Relaxed surfaces of VNb4Bi2 (I4/mmm)

Miller indices refer to the conventional cell with roughly a = 3.3 Å, c = 25.8 Å. A slab's termination, or an adsorbate's site, needn't be the most stable one. Unless it was free, the lattice is the bulk crystal's, which may come from another functional.

A (001) slab (4 Bi, 8 Nb and 2 V atoms), relaxed in r2SCAN:
14
Lattice="4.8518 0 0 0 4.8542 0 0 0 24.2673" pbc="T T F"
Bi 0 0 7.401
Bi 2.426 2.427 7.401
Nb 2.426 0 9.18
Nb 0 2.427 9.18
Nb 0 0 10.634
Nb 2.426 2.427 10.634
V 2.426 0 12.134
V 0 2.427 12.134
Nb 0 0 13.633
Nb 2.426 2.427 13.633
Nb 2.426 0 15.087
Nb 0 2.427 15.087
Bi 0 0 16.866
Bi 2.426 2.427 16.866

A (001) slab with H added as an adsorbate (8 Bi, 1 H, 16 Nb and 4 V atoms, net moment 0.1 μB), relaxed in r2SCAN with the first 16 atoms held:
29
Lattice="4.8518 4.8542 0 -4.8518 4.8542 0 0 0 24.2673" pbc="T T F"
Bi 0 0 6.151
Bi -2.426 2.427 6.151
Bi 2.426 2.427 6.151
Bi 0 4.854 6.151
Nb 0 2.427 7.93
Nb -2.426 4.854 7.93
Nb 2.426 4.854 7.93
Nb 0 7.281 7.93
Nb 0 0 9.384
Nb -2.426 2.427 9.384
Nb 2.426 2.427 9.384
Nb 0 4.854 9.384
V 0 2.427 10.884
V -2.426 4.854 10.884
V 2.426 4.854 10.884
V 0 7.281 10.884
Nb -2.426 2.433 12.389
Nb -4.846 4.854 12.389
Nb -0.006 4.854 12.389
Nb -2.426 7.276 12.389
Nb 2.426 4.854 13.748
Nb 0 2.427 13.867
Nb -2.426 4.854 13.947
Nb 0 7.281 13.867
Bi 2.426 2.488 15.657
Bi 0.062 4.854 15.66
Bi 4.79 4.854 15.66
Bi 2.426 7.22 15.657
H -2.426 4.854 15.763
